Relaxed structures: Ti3PtO

The amount of Zr in Ti3PtO was varied, by putting it in place of one Ti atom (15-fold site) in cells of 40 and 10 atoms. In each cell the atoms and the lattice relaxed.

Ti3PtO (I4/mcm), relaxed in optB86b-vdW (VASP):
{"group": "I4/mcm", "cell": {"a": 5.682, "c": 8.374}, "sites": [["O", "4c", 0, 0, 0], ["Pt", "4b", 0, 0.5, 0.25], ["Ti", "4a", 0, 0, 0.25], ["Ti", "8h", 0.2093, 0.2907, 0.5]]}

Ti3PtO (I4/mcm), relaxed in r2SCAN+rVV10 (our DFT code):
{"group": "I4/mcm", "cell": {"a": 5.659, "c": 8.397}, "sites": [["O", "4c", 0, 0, 0], ["Pt", "4b", 0, 0.5, 0.25], ["Ti", "4a", 0, 0, 0.25], ["Ti", "8h", 0.207, 0.293, 0.5]]}

Ti3PtO (I4/mcm), relaxed in HSE06 (our DFT code):
{"group": "I4/mcm", "cell": {"a": 5.666, "c": 8.338}, "sites": [["O", "4c", 0, 0, 0], ["Pt", "4b", 0, 0.5, 0.25], ["Ti", "4a", 0, 0, 0.25], ["Ti", "8h", 0.2094, 0.2906, 0.5]]}

Zr substituting for Ti (15-fold site) in Ti3PtO (I4/mcm), 4.17% Zr, relaxed in r2SCAN (our DFT code):
{"group": "Imm2", "cell": {"a": 8.11, "b": 16.825, "c": 8.042}, "sites": [["O", "4c", 0.2401, 0.5, 0.2502], ["O", "4c", 0.2492, 0.5, 0.7524], ["O", "8e", 0.2499, 0.2503, 0.7501], ["Pt", "4d", 0, 0.124, 0.9973], ["Pt", "4d", 0, 0.1291, 0.4926], ["Pt", "4d", 0, 0.3704, 0.9995], ["Pt", "4d", 0, 0.3713, 0.5025], ["Ti", "2a", 0, 0, 0.2933], ["Ti", "2b", 0, 0.5, 0.3009], ["Ti", "2b", 0, 0.5, 0.7063], ["Ti", "4c", 0.1954, 0.5, 0.9982], ["Ti", "4c", 0.2116, 0, 0.0031], ["Ti", "4d", 0, 0.2469, 0.7904], ["Ti", "4d", 0, 0.247, 0.2099], ["Ti", "8e", 0.2111, 0.2497, 0.5002], ["Ti", "8e", 0.2385, 0.374, 0.2505], ["Ti", "8e", 0.2481, 0.375, 0.75], ["Zr", "2a", 0, 0, 0.704]]}

Zr substituting for Ti (15-fold site) in Ti3PtO (I4/mcm), 4.17% Zr, relaxed in PBEsol (our DFT code):
{"group": "Imm2", "cell": {"a": 8.095, "b": 16.567, "c": 8.006}, "sites": [["O", "4c", 0.2404, 0.5, 0.2505], ["O", "4c", 0.2496, 0.5, 0.7522], ["O", "8e", 0.2499, 0.2503, 0.75], ["Pt", "4d", 0, 0.1238, 0.9982], ["Pt", "4d", 0, 0.1287, 0.4929], ["Pt", "4d", 0, 0.3721, 0.9991], ["Pt", "4d", 0, 0.3723, 0.5023], ["Ti", "2a", 0, 0, 0.288], ["Ti", "2b", 0, 0.5, 0.295], ["Ti", "2b", 0, 0.5, 0.7122], ["Ti", "4c", 0.2024, 0.5, 0.9986], ["Ti", "4c", 0.2175, 0, 0.0028], ["Ti", "4d", 0, 0.2472, 0.7853], ["Ti", "4d", 0, 0.2475, 0.2143], ["Ti", "8e", 0.2161, 0.2496, 0.5], ["Ti", "8e", 0.2392, 0.3741, 0.2511], ["Ti", "8e", 0.2484, 0.375, 0.7495], ["Zr", "2a", 0, 0, 0.7099]]}

Zr substituting for Ti (15-fold site) in Ti3PtO (I4/mcm), 4.17% Zr, relaxed in r2SCAN+rVV10 (our DFT code):
{"group": "Imm2", "cell": {"a": 8.092, "b": 16.769, "c": 8.02}, "sites": [["O", "4c", 0.2401, 0.5, 0.2503], ["O", "4c", 0.2493, 0.5, 0.7525], ["O", "8e", 0.2499, 0.2503, 0.7501], ["Pt", "4d", 0, 0.1241, 0.9975], ["Pt", "4d", 0, 0.1291, 0.4929], ["Pt", "4d", 0, 0.3705, 0.9993], ["Pt", "4d", 0, 0.3714, 0.5024], ["Ti", "2a", 0, 0, 0.2928], ["Ti", "2b", 0, 0.5, 0.3005], ["Ti", "2b", 0, 0.5, 0.707], ["Ti", "4c", 0.1961, 0.5, 0.9983], ["Ti", "4c", 0.2123, 0, 0.0031], ["Ti", "4d", 0, 0.2469, 0.7895], ["Ti", "4d", 0, 0.2472, 0.2106], ["Ti", "8e", 0.2119, 0.2499, 0.5001], ["Ti", "8e", 0.2388, 0.374, 0.2503], ["Ti", "8e", 0.2483, 0.375, 0.7502], ["Zr", "2a", 0, 0, 0.7047]]}

Zr substituting for Ti (15-fold site) in Ti3PtO (I4/mcm), 4.17% Zr, relaxed in HSE06 (our DFT code):
{"group": "Imm2", "cell": {"a": 8.072, "b": 16.768, "c": 8.011}, "sites": [["O", "4c", 0.2394, 0, 0.751], ["O", "4c", 0.2479, 0, 0.247], ["O", "8e", 0.2498, 0.2496, 0.2496], ["Pt", "4d", 0, 0.1312, 0.496], ["Pt", "4d", 0, 0.1341, 0.9995], ["Pt", "4d", 0, 0.37, 0.508], ["Pt", "4d", 0, 0.3758, 0.0031], ["Ti", "2a", 0, 0, 0.2968], ["Ti", "2a", 0, 0, 0.6978], ["Ti", "2b", 0, 0.5, 0.7062], ["Ti", "4c", 0.1899, 0, 0.0026], ["Ti", "4c", 0.2116, 0.5, 0.9966], ["Ti", "4d", 0, 0.2537, 0.7866], ["Ti", "4d", 0, 0.2541, 0.2133], ["Ti", "8e", 0.2142, 0.2496, 0.4996], ["Ti", "8e", 0.2381, 0.1262, 0.7506], ["Ti", "8e", 0.248, 0.125, 0.2486], ["Zr", "2b", 0, 0.5, 0.2984]]}

Zr substituting for Ti (15-fold site) in Ti3PtO (I4/mcm), 16.7% Zr, relaxed in r2SCAN (our DFT code) (doubtful):
10
Lattice="5.8354 -0.1126 0 -0.1126 5.8354 0 2.974 -2.974 4.1559" pbc="T T T"
O 5.793 -0.048 0
Ti 1.645 1.226 0
Ti 4.569 1.595 0
O 2.926 2.819 0
Zr 1.163 4.137 0
Ti 4.087 4.506 0
Pt 2.881 -0.093 2.018
Ti 5.851 -0.097 2.078
Pt 5.743 2.769 2.137
Ti 2.877 2.877 2.078

Zr substituting for Ti (15-fold site) in Ti3PtO (I4/mcm), 16.7% Zr, relaxed in PBEsol (our DFT code):
10
Lattice="5.8171 -0.1272 0 -0.1272 5.8171 0 2.9721 -2.9721 4.0881" pbc="T T T"
O 5.774 -0.067 0
Ti 1.594 1.258 0
Ti 4.511 1.539 0
O 2.906 2.802 0
Zr 1.184 4.157 0
Ti 4.103 4.439 0
Pt 2.88 -0.092 1.989
Ti 5.83 -0.114 2.044
Ti 2.858 2.858 2.044
Pt 5.725 2.753 2.099

Zr substituting for Ti (15-fold site) in Ti3PtO (I4/mcm), 16.7% Zr, relaxed in optB86b-vdW (VASP):
10
Lattice="5.8425 -0.1196 0 -0.1196 5.8425 0 2.9811 -2.9811 4.1305" pbc="T T T"
O 5.801 -0.058 0
Ti 1.625 1.245 0
Ti 4.554 1.573 0
O 2.923 2.82 0
Zr 1.175 4.156 0
Ti 4.106 4.487 0
Pt 2.889 -0.092 2.005
Ti 5.857 -0.105 2.065
Pt 5.751 2.77 2.125
Ti 2.876 2.876 2.065

Zr substituting for Ti (15-fold site) in Ti3PtO (I4/mcm), 16.7% Zr, relaxed in r2SCAN+rVV10 (our DFT code):
10
Lattice="5.8267 -0.1183 0 -0.1183 5.8267 0 2.9725 -2.9725 4.1329" pbc="T T T"
O 5.784 -0.055 0
Ti 1.628 1.234 0
Ti 4.549 1.577 0
O 2.918 2.811 0
Zr 1.167 4.14 0
Ti 4.088 4.483 0
Pt 2.88 -0.093 2.009
Ti 5.842 -0.103 2.066
Pt 5.734 2.761 2.124
Ti 2.869 2.869 2.066

Zr substituting for Ti (15-fold site) in Ti3PtO (I4/mcm), 16.7% Zr, relaxed in HSE06 (our DFT code):
10
Lattice="5.8092 -0.1249 0 -0.1249 5.8092 0 2.9671 -2.9671 4.1425" pbc="T T T"
O 5.763 -0.067 0
Ti 1.611 1.233 0
Ti 4.535 1.568 0
O 2.9 2.796 0
Zr 1.161 4.128 0
Ti 4.075 4.453 0
Pt 2.877 -0.09 2.016
Ti 5.825 -0.11 2.071
Pt 5.719 2.752 2.126
Ti 2.857 2.857 2.071
